Relaxed point defects in CuWN2 (P63/mmc)

Each is one defect in a periodic cell, named by the atoms that it adds and removes. Nearby atoms may have rearranged, and its site needn't be the most stable one. Unless it was free, the lattice is the bulk crystal's, which may come from another functional.

One N vacancy (Cu24N47W24, net moment 8.3 μB), relaxed in r2SCAN:
95
Lattice="-8.8044 -5.0832 0 8.8044 -5.0832 0 0 0 12.0939" pbc="T T T"
Cu 0 0 0.222
N -1.466 -7.632 1.83
N 1.466 -7.632 1.83
N -5.877 -5.081 1.83
N -2.935 -5.083 1.829
N 0 -5.073 1.835
N 2.935 -5.083 1.829
N 5.877 -5.081 1.83
N -4.411 -2.547 1.835
N -1.462 -2.537 1.83
N 1.462 -2.537 1.83
N 4.411 -2.547 1.835
W 0 -8.477 2.967
W -4.392 -5.938 3.015
W -1.466 -5.918 3.015
W 1.466 -5.918 3.015
W 4.392 -5.938 3.015
W -5.894 -3.403 3.028
W -2.946 -3.394 3.015
W 0 -3.36 3.028
W 2.946 -3.394 3.015
W 5.894 -3.403 3.028
W -1.463 -0.845 2.967
W 1.463 -0.845 2.967
N 0 0 4.114
N -1.428 -7.637 4.204
N 1.428 -7.637 4.204
N -5.9 -5.111 4.204
N -2.935 -5.083 4.206
N 0 -5.074 4.203
N 2.935 -5.083 4.206
N 5.9 -5.111 4.204
N -4.41 -2.546 4.203
N -1.477 -2.501 4.204
N 1.477 -2.501 4.204
N 4.41 -2.546 4.203
Cu -1.416 -7.655 6.045
Cu 1.416 -7.655 6.045
Cu -5.922 -5.113 6.045
Cu -2.935 -5.083 6.041
Cu 0 -5.095 6.042
Cu 2.935 -5.083 6.041
Cu 5.922 -5.113 6.045
Cu -4.392 -2.536 6.042
Cu -1.467 -2.482 6.045
Cu 1.467 -2.482 6.045
Cu 4.392 -2.536 6.042
Cu 0 0 6.006
N -1.466 -7.639 7.888
N 1.466 -7.639 7.888
N -5.883 -5.077 7.888
N -2.935 -5.083 7.874
N 0 -5.085 7.879
N 2.935 -5.083 7.874
N 5.883 -5.077 7.888
N -4.4 -2.541 7.879
N -1.456 -2.533 7.888
N 1.456 -2.533 7.888
N 4.4 -2.541 7.879
N 0 0 7.893
W -2.933 -6.776 9.059
W 0 -6.779 9.068
W 2.933 -6.776 9.059
W -7.352 -4.245 9.099
W -4.402 -4.238 9.059
W -1.47 -4.235 9.059
W 1.47 -4.235 9.059
W 4.402 -4.238 9.059
W 7.352 -4.245 9.099
W -2.934 -1.694 9.068
W 0 -1.677 9.099
W 2.934 -1.694 9.068
N -2.935 -5.083 10.247
N 2.935 -5.083 10.247
N -1.473 -7.619 10.258
N 1.473 -7.619 10.258
N -5.862 -5.081 10.258
N 0 -5.08 10.251
N 5.862 -5.081 10.258
N -4.405 -2.543 10.251
N -1.469 -2.549 10.258
N 1.469 -2.549 10.258
N 4.405 -2.543 10.251
N 0 0 10.338
Cu -1.477 -7.652 12.092
Cu 1.477 -7.652 12.092
Cu -5.889 -5.061 12.092
Cu -2.935 -5.083 12.085
Cu 0 -5.051 12.091
Cu 2.935 -5.083 12.085
Cu 5.889 -5.061 12.092
Cu -4.43 -2.558 12.091
Cu 4.43 -2.558 12.091
Cu -1.439 -2.536 12.092
Cu 1.439 -2.536 12.092
